Relaxed structures: I-4 BPO4(100) on I-42d CuAlSe2(110)

3 cells of BPO4(100) on 2 of CuAlSe2(110), with [011] along [1-10]; the film is strained by +4.8% and −3.6% in the plane and +0.7% along its normal. The learned potential PET-MAD placed the film on the substrate, for up to three pairs of terminations. DFT then relaxed up to 6 Å on each side of the interface, with the rest of the substrate held and the rest of the film rigid, and the same atoms of each slab alone.

The interface (24 Al, 27 B, 24 Cu, 108 O, 27 P and 48 Se atoms), relaxed in r2SCAN+rVV10:
258
Lattice="4.59 6.4109 0 -8.9543 6.4109 0 0 0 57.6" pbc="T T F"
Se -3.34 2.434 6.852
Se -5.522 8.845 6.852
Se -7.859 5.699 7.247
Se -1.087 5.699 7.247
Cu -1.486 3.404 7.859
Al -5.881 6.84 7.892
Al 0.891 6.84 7.892
Cu -3.668 9.815 7.859
Cu -6.414 9.324 8.995
Cu 0.358 9.324 8.995
Se -4.434 5.476 9.185
Se 2.338 5.476 9.185
Al -2.228 6.397 9.2
Al 4.544 6.397 9.2
Se 0.108 2.388 9.255
Se -2.075 8.799 9.255
Cu -5.559 6.386 11.108
Cu 1.213 6.386 11.108
Se -3.317 2.397 11.189
Al -1.056 3.22 11.165
Se -1.074 5.612 11.181
Se -5.499 8.808 11.189
Al -3.239 9.631 11.165
Se -3.256 12.023 11.181
Cu 0 0 13.144
Se 0.033 2.411 13.136
Al -4.477 3.205 13.144
Al 2.295 3.205 13.144
Cu -2.182 6.411 13.144
Se -2.149 8.822 13.136
Se -4.454 5.603 13.152
Se 2.318 5.603 13.152
Cu -1.091 3.205 15.115
Se -7.83 5.616 15.123
Se -1.058 5.616 15.123
Al -5.568 6.411 15.115
Al 1.204 6.411 15.115
Se -5.545 8.809 15.107
Se 1.227 8.809 15.107
Cu -3.273 9.616 15.115
Al 0 0 17.086
Se 0.023 2.397 17.094
Cu -4.477 3.206 17.086
Cu 2.295 3.205 17.086
Se -4.444 5.616 17.078
Se 2.328 5.616 17.078
Al -2.182 6.411 17.086
Se -2.159 8.809 17.094
Se -1.068 5.603 19.049
Se -3.25 12.014 19.049
Se -3.353 2.411 19.065
Al -1.091 3.205 19.057
Cu -5.568 6.411 19.057
Cu 1.204 6.411 19.057
Se -5.535 8.822 19.065
Al -3.273 9.616 19.057
Cu 0 0 21.028
Se 0.033 2.411 21.02
Al -4.477 3.206 21.028
Al 2.295 3.205 21.028
Se -4.454 5.603 21.037
Se 2.318 5.603 21.037
Cu -2.182 6.411 21.028
Se -2.149 8.822 21.02
Cu -1.091 3.205 23
Se -7.83 5.616 23.008
Se -1.058 5.616 23.008
Al -5.568 6.411 23
Al 1.204 6.411 23
Se -5.545 8.809 22.991
Se 1.227 8.809 22.991
Cu -3.273 9.616 23
Al -0.035 0.05 24.937
Cu 2.214 3.292 24.902
Se -2.061 8.833 24.888
Se -0.032 2.442 24.951
Se -4.389 5.61 24.962
Al -2.124 6.439 24.992
Cu -4.348 3.171 25.116
Se 2.278 5.699 25.067
Al -3.316 9.687 26.725
Se -7.8 5.67 26.844
Cu -5.43 6.489 26.931
Se -5.562 8.926 26.869
Al -1.069 3.271 26.963
Se -0.962 5.664 26.974
Se -3.345 2.434 27.226
Cu 1.435 6.428 27.351
Cu -2.831 6.477 28.143
Cu 4.19 6.527 28.411
Se 0.264 2.416 28.696
Se -2.444 8.814 28.692
Al -0.313 9.821 28.864
Al -6.484 9.613 28.96
Se -4.801 5.702 29.084
Se 2.397 5.536 29.539
O -5.656 8.935 30.491
O -0.356 9.369 30.667
O -1.43 2.682 31.009
O 0.94 7.368 31.141
O -3.693 7.524 31.183
O 0.714 1.109 31.287
B 1.861 6.408 31.641
P -5.038 8.167 31.598
P -0.179 8.26 31.633
P -0.681 1.74 31.817
B -2.724 6.933 31.941
O -1.422 7.297 31.87
B -7.376 6.814 32.043
O -6.023 7.062 32.14
O 3.074 6.883 32.232
O 1.143 5.62 32.654
O -7.871 5.786 32.828
O -3.178 5.961 32.817
O -4.539 8.914 32.85
O 0.137 8.796 33.041
O -0.053 2.339 33.121
O -1.576 10.494 33.327
O -1.626 4.137 33.371
O 2.851 4.105 33.374
P 1.68 4.924 33.914
P -2.742 4.983 33.945
B -5.045 9.727 33.93
B -0.465 9.742 33.943
B -0.586 3.312 34.006
P -2.714 11.302 33.962
O -3.996 4.25 34.419
O 0.519 4.143 34.536
O -3.898 10.494 34.485
O -5.62 8.956 35.035
O -1.233 2.641 35.135
O -6.726 5.718 35.113
O -2.173 5.748 35.139
O 2.274 5.779 35.053
O -1.082 9.048 35.084
O 0.553 0.925 35.567
O -3.868 7.326 35.566
O 0.624 7.334 35.568
P -0.606 1.729 36.184
B -7.319 6.553 36.178
B -2.788 6.552 36.188
B 1.713 6.552 36.161
P -5.031 8.126 36.174
P -0.522 8.139 36.179
O -6.204 7.334 36.775
O -1.689 7.334 36.775
O 2.826 7.334 36.775
O 0.035 2.517 37.32
O -7.931 5.775 37.25
O -3.417 5.775 37.25
O 1.098 5.775 37.25
O -4.404 8.928 37.32
O 0.111 8.928 37.32
O -1.645 4.116 37.744
O 2.87 4.116 37.744
O -1.57 10.527 37.744
B -0.564 3.34 38.358
P -2.807 4.912 38.355
P 1.707 4.912 38.355
B -5.004 9.75 38.358
B -0.489 9.75 38.358
P -2.732 11.323 38.355
O -3.984 4.128 38.945
O 0.531 4.128 38.945
O -3.909 10.539 38.945
O -1.197 2.569 39.42
O -5.636 8.98 39.42
O -1.121 8.98 39.42
O -6.699 5.722 39.49
O -2.184 5.722 39.49
O 2.33 5.722 39.49
O 0.575 0.911 39.914
O -3.865 7.322 39.914
O 0.65 7.322 39.914
P -0.588 1.707 40.526
B -7.299 6.545 40.528
B -2.784 6.545 40.528
B 1.73 6.545 40.528
P -5.027 8.118 40.526
P -0.513 8.118 40.526
O -6.204 7.334 41.115
O -1.689 7.334 41.115
O 2.826 7.334 41.115
O -7.931 5.775 41.59
O -3.417 5.775 41.59
O 1.098 5.775 41.59
O 0.035 2.517 41.66
O -4.404 8.928 41.66
O 0.111 8.928 41.66
O -1.645 4.116 42.084
O 2.87 4.116 42.084
O -1.57 10.527 42.084
B -0.564 3.34 42.698
P -2.807 4.912 42.696
P 1.707 4.912 42.696
B -5.004 9.75 42.698
B -0.489 9.75 42.698
P -2.732 11.323 42.696
O -3.984 4.128 43.285
O 0.531 4.128 43.285
O -3.909 10.539 43.285
O -1.197 2.569 43.761
O -6.699 5.722 43.831
O -2.184 5.722 43.831
O 2.33 5.722 43.831
O -5.636 8.98 43.761
O -1.121 8.98 43.761
O 0.575 0.911 44.255
O -3.865 7.322 44.255
O 0.65 7.322 44.255
P -0.582 1.717 44.877
B -7.291 6.543 44.873
B -2.776 6.543 44.873
B 1.739 6.543 44.873
P -5.022 8.128 44.877
P -0.507 8.128 44.877
O -6.193 7.324 45.463
O -1.678 7.324 45.463
O 2.837 7.324 45.463
O 0.038 2.538 46.007
O -7.904 5.765 45.953
O -3.389 5.765 45.953
O 1.126 5.765 45.953
O -4.401 8.949 46.007
O 0.114 8.949 46.007
O -1.625 4.141 46.557
O 2.889 4.141 46.557
O -1.55 10.552 46.557
B -0.543 3.3 47.121
P -2.817 4.925 47.096
P 1.698 4.925 47.096
B -4.983 9.711 47.121
B -0.468 9.711 47.121
P -2.742 11.336 47.096
O -3.958 4.104 47.686
O 0.557 4.104 47.686
O -3.883 10.515 47.686
O -1.113 2.446 48.115
O -5.552 8.857 48.115
O -1.038 8.857 48.115
O -6.767 5.813 48.242
O -2.252 5.813 48.242
O 2.262 5.813 48.242
O 0.347 0.649 49.014
O -4.092 7.06 49.014
O 0.423 7.06 49.014
B -7.277 6.806 49.068
B -2.763 6.806 49.068
B 1.752 6.806 49.068
P -0.636 1.843 49.476
P -5.076 8.254 49.476
P -0.561 8.254 49.476
O -6.391 7.46 49.877
O -1.876 7.46 49.877
O 2.638 7.46 49.877
O -0.083 2.73 50.477
O -4.522 9.141 50.477
O -0.008 9.141 50.477

The strained slab of I-4 BPO4(100) alone (27 B, 108 O and 27 P atoms), relaxed in r2SCAN+rVV10:
162
Lattice="4.59 6.4109 0 -8.9543 6.4109 0 0 0 33.6" pbc="T T F"
O -1.22 2.917 6.874
O -5.66 9.328 6.873
O -1.145 9.328 6.873
O 0.649 1.241 7.437
O -3.79 7.652 7.436
O 0.724 7.653 7.436
P -0.66 2.027 7.864
P -5.099 8.438 7.864
P -0.585 8.438 7.864
B -7.427 7.021 8.269
B -2.912 7.021 8.268
B 1.602 7.021 8.269
O -6.094 7.261 8.356
O -1.579 7.262 8.356
O 2.935 7.262 8.356
O -7.967 6.046 9.104
O -3.453 6.046 9.104
O 1.062 6.047 9.104
O -0.141 2.621 9.219
O -4.58 9.032 9.219
O -0.065 9.032 9.218
O -1.766 4.319 9.612
O 2.748 4.319 9.612
O -1.691 10.729 9.612
B -0.687 3.507 10.193
P -2.901 5.127 10.228
P 1.613 5.127 10.229
B -5.126 9.918 10.193
B -0.612 9.918 10.192
P -2.826 11.538 10.228
O -4.097 4.336 10.748
O 0.417 4.336 10.749
O -4.022 10.747 10.748
O -1.296 2.786 11.325
O -5.735 9.197 11.325
O -1.22 9.197 11.325
O -6.822 5.925 11.392
O -2.307 5.925 11.392
O 2.207 5.925 11.392
O 0.457 1.117 11.831
O -3.983 7.528 11.831
O 0.532 7.528 11.83
P -0.704 1.921 12.437
B -7.416 6.75 12.446
B -2.901 6.749 12.445
B 1.613 6.75 12.445
P -5.143 8.332 12.437
P -0.628 8.332 12.437
O -6.311 7.533 13.038
O -1.796 7.533 13.038
O 2.719 7.533 13.038
O -8.039 5.973 13.513
O -3.524 5.973 13.513
O 0.991 5.973 13.513
O -0.072 2.716 13.583
O -4.511 9.127 13.583
O 0.003 9.127 13.583
O -1.753 4.315 14.007
O 2.762 4.315 14.007
O -1.677 10.726 14.007
B -0.672 3.538 14.621
P -2.915 5.111 14.619
P 1.6 5.111 14.619
B -5.111 9.949 14.621
B -0.597 9.949 14.621
P -2.84 11.522 14.619
O -4.091 4.327 15.208
O 0.424 4.327 15.208
O -4.016 10.738 15.208
O -1.304 2.768 15.684
O -5.744 9.179 15.684
O -1.229 9.179 15.684
O -6.806 5.921 15.753
O -2.292 5.921 15.753
O 2.223 5.921 15.753
O 0.467 1.11 16.177
O -3.972 7.521 16.177
O 0.542 7.521 16.177
P -0.695 1.906 16.789
B -7.406 6.744 16.791
B -2.892 6.744 16.791
B 1.623 6.744 16.791
P -5.135 8.317 16.789
P -0.62 8.317 16.789
O -6.311 7.533 17.378
O -1.796 7.533 17.378
O 2.719 7.533 17.378
O -0.072 2.716 17.924
O -8.039 5.973 17.854
O -3.524 5.973 17.854
O 0.991 5.973 17.854
O -4.511 9.127 17.924
O 0.003 9.127 17.924
O -1.753 4.315 18.347
O 2.762 4.315 18.347
O -1.677 10.726 18.347
B -0.672 3.538 18.961
P -2.915 5.111 18.959
P 1.6 5.111 18.959
B -5.111 9.949 18.961
B -0.597 9.949 18.961
P -2.84 11.522 18.959
O -4.091 4.327 19.549
O 0.424 4.327 19.549
O -4.016 10.738 19.549
O -1.304 2.768 20.024
O -5.744 9.179 20.024
O -1.229 9.179 20.024
O -6.806 5.921 20.094
O -2.292 5.921 20.094
O 2.223 5.921 20.094
O 0.467 1.11 20.518
O -3.972 7.521 20.518
O 0.542 7.521 20.518
P -0.69 1.916 21.14
B -7.398 6.742 21.136
B -2.883 6.742 21.136
B 1.631 6.742 21.136
P -5.129 8.327 21.14
P -0.615 8.327 21.14
O -6.3 7.522 21.726
O -1.785 7.522 21.726
O 2.729 7.522 21.726
O -8.011 5.964 22.216
O -3.497 5.964 22.216
O 1.018 5.964 22.216
O -0.069 2.737 22.27
O -4.509 9.148 22.27
O 0.006 9.148 22.27
O -1.733 4.34 22.82
O 2.782 4.34 22.82
O -1.657 10.751 22.82
B -0.651 3.499 23.384
P -2.925 5.124 23.36
P 1.59 5.124 23.36
B -5.09 9.91 23.384
B -0.575 9.91 23.384
P -2.849 11.534 23.36
O -4.065 4.303 23.949
O 0.45 4.303 23.949
O -3.99 10.714 23.949
O -1.22 2.645 24.378
O -5.66 9.056 24.378
O -1.145 9.056 24.378
O -6.875 6.012 24.505
O -2.36 6.012 24.505
O 2.155 6.012 24.505
O 0.24 0.848 25.277
B -7.385 7.005 25.331
B -2.87 7.005 25.331
B 1.645 7.005 25.331
O -4.199 7.259 25.277
O 0.315 7.259 25.277
P -0.744 2.042 25.739
P -5.183 8.453 25.739
P -0.669 8.453 25.739
O -6.499 7.659 26.14
O -1.984 7.659 26.14
O 2.531 7.659 26.14
O -0.19 2.929 26.74
O -4.63 9.34 26.74
O -0.115 9.34 26.74
